Relaxed structures from a DFT study of the aqueous equilibrium [MoO4]²⁻ + H4SiO4 ⇌ [MoO3(H2SiO4)]²⁻ + H2O; ligand, in any protonation state: silicate

They can include metastable forms and fragments. Learned potentials proposed many of the starting structures.

A dissolved species (2 H, 1 Mo, 7 O and 1 Si atoms, charge -2, singlet), relaxed in B3LYP-D4 in a continuum of water:
11
pbc="F F F"
Mo -1.098 1.489 -1.036
O 0.398 0.557 -0.385
Si 1.012 -0.694 0.525
O 0.158 -2.061 0.071
O 2.57 -0.838 0.419
O 0.388 -0.342 2.033
O -1.727 2.539 0.202
O -2.337 0.362 -1.508
O -0.62 2.44 -2.416
H 0.542 -2.56 -0.665
H 0.714 -0.891 2.76

A dissolved species (2 H, 1 Mo, 7 O and 1 Si atoms, charge -2, singlet), relaxed in B3LYP-D4 in a continuum of water:
11
pbc="F F F"
Mo 1.455 -1.098 -1.105
O -2.219 0.03 0.121
Si -0.827 0.39 0.97
O -0.907 0.276 2.532
O -0.423 1.915 0.405
O 0.256 -0.664 0.274
O 2.357 0.315 -1.573
O 2.554 -2.326 -0.539
O 0.58 -1.697 -2.486
H -3.028 0.451 0.446
H 0.203 2.407 0.955

A dissolved species (2 H, 1 Mo, 7 O and 1 Si atoms, charge -2, singlet), relaxed in B3LYP-D4 in a continuum of water:
11
pbc="F F F"
Mo -0.609 1.947 0.631
O -0.397 0.08 0.654
Si 0.346 -1.263 0.007
O 1.659 -0.573 -0.761
O 0.646 -2.386 1.059
O -0.627 -1.757 -1.264
O -2.019 2.372 1.563
O -0.807 2.507 -1.005
O 0.794 2.711 1.325
H -1.269 -2.447 -1.044
H 2.283 -1.191 -1.167

A dissolved species (4 H, 1 Mo, 8 O and 1 Si atoms, charge -2, singlet), relaxed in B3LYP-D4 in a continuum of water:
14
pbc="F F F"
Mo 0.461 -1.471 -1.104
O -0.073 -0.367 0.798
Si -0.426 1.185 0.708
O 0.876 2.02 0.096
O -1.768 1.433 -0.236
O -0.847 1.944 2.113
O 0.897 -2.727 -2.237
O -1.043 -0.829 -1.747
O 0.472 -2.817 0.35
O 1.742 -0.281 -1.28
H 1.413 1.412 -0.458
H -1.802 0.73 -0.921
H -0.142 2.1 2.759
H 0.24 -2.332 1.16

A dissolved species (2 H, 1 Mo, 7 O and 1 Si atoms, charge -2, singlet), relaxed in B3LYP-D4 in a continuum of water:
11
pbc="F F F"
Mo -0.461 -0.636 -2.06
O -0.676 -0.477 2.254
Si 0.114 0.445 1.109
O 1.722 0.327 1.562
O -0.388 1.917 0.909
O -0.043 -0.533 -0.231
O -2.109 -0.138 -2.323
O -0.262 -2.28 -2.599
O 0.597 0.402 -2.973
H -0.785 -0.063 3.122
H 2.291 1.037 1.23

A dissolved species (2 H, 1 Mo, 7 O and 1 Si atoms, charge -2, singlet), relaxed in B3LYP-D4 in a continuum of water:
11
pbc="F F F"
Mo 0.904 1.67 0.757
O -1.034 -0.935 -2.505
Si -0.635 -0.793 -0.998
O 0.021 0.68 -0.58
O -1.968 -1.004 -0.008
O 0.556 -1.836 -0.45
O 0.509 3.357 0.58
O 2.626 1.46 0.612
O 0.393 1.115 2.324
H -1.804 -0.946 0.945
H 0.432 -2.768 -0.677

A dissolved species (2 H, 1 Mo, 7 O and 1 Si atoms, charge -2, singlet), relaxed in B3LYP-D4 in a continuum of water:
11
pbc="F F F"
Mo -1.044 0.899 1.522
O -0.418 -1.128 -1.735
Si 0.809 -1.001 -0.604
O 1.769 0.29 -1.069
O 0.106 -0.388 0.776
O 1.542 -2.371 -0.416
O -1.944 1.678 0.253
O -0.116 2.094 2.384
O -2.149 0.123 2.623
H -0.915 -0.316 -1.917
H 2.36 0.12 -1.817

A dissolved species (2 H, 1 Mo, 7 O and 1 Si atoms, charge -2, singlet), relaxed in B3LYP-D4 in a continuum of water:
11
pbc="F F F"
Mo -1.034 0.928 1.395
O -0.314 -1.13 -2.04
Si 0.699 -1.101 -0.717
O 1.742 0.158 -1.076
O -0.226 -0.55 0.563
O 1.362 -2.492 -0.437
O -2.041 1.768 0.25
O 0.19 2.018 1.983
O -2.008 0.375 2.729
H -0.8 -0.314 -2.231
H 2.43 0.339 -0.419

A dissolved species (2 H, 1 Mo, 7 O and 1 Si atoms, charge -2, singlet), relaxed in B3LYP-D4 in a continuum of water:
11
pbc="F F F"
Mo 2.013 0.619 0.194
O 0.317 -0.056 -0.248
Si -1.321 -0.102 0.082
O -1.756 0.787 1.295
O -2.079 0.343 -1.334
O -1.675 -1.734 0.195
O 2.005 2.358 0.112
O 2.45 0.13 1.807
O 3.183 -0.007 -0.935
H -1.309 -2.193 0.965
H -1.828 -0.144 -2.132

A dissolved species with 12 outer waters (28 H, 1 Mo, 20 O and 1 Si atoms, charge -2, singlet), relaxed in B3LYP-D4 in a continuum of water:
50
pbc="F F F"
Mo 1.343 -0.34 -1.61
O 0.516 0.878 0.183
Si -0.299 2.257 0.039
O 0.672 3.506 -0.407
O -1.506 2.112 -1.091
O -1.1 2.657 1.425
O 1.926 -1.576 -2.698
O -0.076 0.27 -2.436
O 1.279 -1.666 -0.131
O 2.637 0.829 -1.641
H 1.644 3.379 -0.263
H -1.191 1.511 -1.812
H -0.522 2.676 2.232
H 0.708 -1.446 0.633
O 0.866 -4.325 -0.431
H 1.697 -4.775 -0.217
H 1.058 -3.358 -0.304
O -0.386 -0.791 2.033
H 0.187 -0.679 2.806
H -0.113 -0.061 1.407
O -2.785 0.626 2.402
H -2.331 1.452 2.124
H -2.042 -0.018 2.396
O -3.582 0.32 -0.253
H -3.429 0.373 0.719
H -2.946 0.973 -0.609
O 3.548 -1.419 1.477
H 2.791 -1.582 0.865
H 3.474 -2.111 2.151
O -1.928 -2.794 -3.316
H -1.042 -3.242 -3.294
H -2.55 -3.483 -3.595
O 2.494 1.132 2.002
H 2.962 0.268 2.013
H 1.788 0.998 1.312
O -2.262 -2.147 -0.611
H -2.727 -1.284 -0.552
H -2.183 -2.338 -1.571
O 0.557 -3.902 -3.159
H 0.621 -4.216 -2.227
H 1.079 -3.065 -3.127
O 3.317 2.904 -0.027
H 3.198 2.188 -0.696
H 3.229 2.41 0.817
O 0.626 2.469 3.538
H 0.219 1.904 4.213
H 1.351 1.921 3.151
O -3.598 3.889 -1.472
H -2.851 3.259 -1.363
H -4.341 3.458 -1.024

A dissolved species with 12 outer waters (28 H, 1 Mo, 20 O and 1 Si atoms, charge -2, singlet), relaxed in B3LYP-D4 in a continuum of water:
50
pbc="F F F"
Mo -0.43 -1.482 -1.353
O -0.7 0.03 0.288
Si -0.936 1.568 -0.067
O 0.342 2.12 -0.981
O -2.353 1.789 -0.898
O -1.091 2.556 1.237
O -0.199 -2.932 -2.33
O -1.84 -0.729 -2.077
O -0.631 -2.567 0.244
O 1.018 -0.553 -1.719
H 0.812 1.363 -1.394
H -2.515 1.018 -1.483
H -0.284 2.652 1.805
H -0.957 -2.111 1.055
O 4.426 2.019 -0.37
H 5.138 2.148 0.274
H 3.699 2.629 -0.078
O -2.504 0.907 3.114
H -2.045 1.539 2.521
H -2.293 1.211 4.01
O 0.889 -1.934 3.878
H 1.172 -1.263 3.202
H 1.003 -1.494 4.734
O 2.242 -3.493 -3.433
H 2.134 -4.336 -3.897
H 1.356 -3.316 -3.036
O -3.676 -2.25 -3.524
H -3.215 -3.117 -3.509
H -3.067 -1.663 -3.023
O -2.112 -4.599 -3.278
H -1.366 -4.043 -2.937
H -1.792 -4.958 -4.119
O 1.227 2.486 2.67
H 1.245 2.636 3.626
H 1.378 1.511 2.529
O 2.303 3.581 0.337
H 1.608 3.141 -0.204
H 2.057 3.327 1.252
O 1.401 -0.106 1.956
H 0.591 -0.118 1.37
H 2.148 -0.247 1.322
O 3.232 -0.468 -0.046
H 3.674 0.401 -0.189
H 2.503 -0.503 -0.706
O -2.852 4.193 -2.189
H -2.699 3.338 -1.725
H -3.61 4.585 -1.733
O -1.672 -1.776 2.759
H -1.935 -0.834 2.862
H -0.826 -1.854 3.255

A dissolved species with 12 outer waters (26 H, 1 Mo, 19 O and 1 Si atoms, charge -2, singlet), relaxed in B3LYP-D4 in a continuum of water:
47
pbc="F F F"
Mo -1.62 1.593 -0.477
O -0.332 0.721 0.548
Si 0.445 -0.608 1.167
O -0.456 -1.931 0.745
O 1.947 -0.676 0.654
O 0.27 -0.437 2.796
O -2.262 2.931 0.42
O -2.904 0.493 -0.861
O -0.896 2.183 -1.97
H -0.379 -2.23 -0.206
H 0.907 -0.92 3.386
O 3.023 1.776 0.12
H 2.655 0.893 0.381
H 2.669 1.894 -0.787
O 2.091 -1.77 4.279
H 2.79 -1.848 3.577
H 2.483 -1.211 4.968
O 2.11 -1.067 -1.943
H 2.122 -0.952 -0.941
H 2.95 -1.489 -2.175
O -2.408 -0.253 3.547
H -2.765 -0.884 2.88
H -1.439 -0.283 3.385
O 0.067 4.768 -2.274
H -0.283 3.856 -2.157
H 0.966 4.636 -2.61
O -3.084 -2.039 1.499
H -3.248 -2.928 1.847
H -2.142 -2.054 1.196
O 1.855 1.652 -2.491
H 0.913 1.835 -2.303
H 1.941 0.675 -2.399
O -1.057 0.851 -4.378
H -0.138 0.658 -4.621
H -0.985 1.379 -3.548
O -2.267 -1.244 -2.993
H -1.839 -0.577 -3.579
H -2.574 -0.708 -2.231
O -0.194 -2.62 -1.827
H -0.921 -2.132 -2.289
H 0.629 -2.115 -2.022
O 3.767 -1.848 2.139
H 3.902 -2.741 1.79
H 3.087 -1.423 1.527
O -3.371 2.285 2.975
H -3.009 2.523 2.099
H -3.014 1.383 3.154

A dissolved species with 12 outer waters (26 H, 1 Mo, 19 O and 1 Si atoms, charge -2, singlet), relaxed in B3LYP-D4 in a continuum of water:
47
pbc="F F F"
Mo -2.87 1.55 -0.308
O -1.434 0.399 0.001
Si -0.548 -0.786 0.73
O -0.668 -2.146 -0.202
O 0.957 -0.306 0.952
O -1.338 -1.146 2.131
O -2.559 3.082 0.472
O -4.344 0.878 0.324
O -3.032 1.794 -2.024
H -0.374 -2.093 -1.152
H -0.848 -1.774 2.714
O -5.79 -0.991 -1.153
H -5.282 -0.342 -0.617
H -5.951 -1.731 -0.549
O -0.165 4.219 -0.595
H -1.044 3.937 -0.273
H 0.437 3.548 -0.216
O 1.922 -0.524 3.429
H 2.879 -0.643 3.334
H 1.581 -0.398 2.497
O 0.115 -1.985 -2.766
H 1.045 -1.631 -2.708
H 0.2 -2.862 -3.168
O 2.577 -0.928 -2.445
H 2.322 0.023 -2.331
H 2.797 -1.247 -1.54
O -0.668 1.841 -3.506
H -0.692 2.672 -4.003
H -1.497 1.845 -2.977
O 1.173 -3.927 0.994
H 0.437 -3.474 0.527
H 1.94 -3.357 0.765
O -0.543 2.813 2.53
H 0.202 2.635 1.919
H -1.304 2.924 1.927
O 2.906 -1.854 0.163
H 2.179 -1.233 0.49
H 3.704 -1.604 0.651
O 1.776 1.681 -2.198
H 0.877 1.754 -2.594
H 1.665 1.906 -1.249
O 0.389 -2.851 3.492
H 0.706 -3.322 2.687
H 1.028 -2.108 3.601
O 1.479 2.191 0.574
H 2.359 2.37 0.936
H 1.3 1.201 0.735
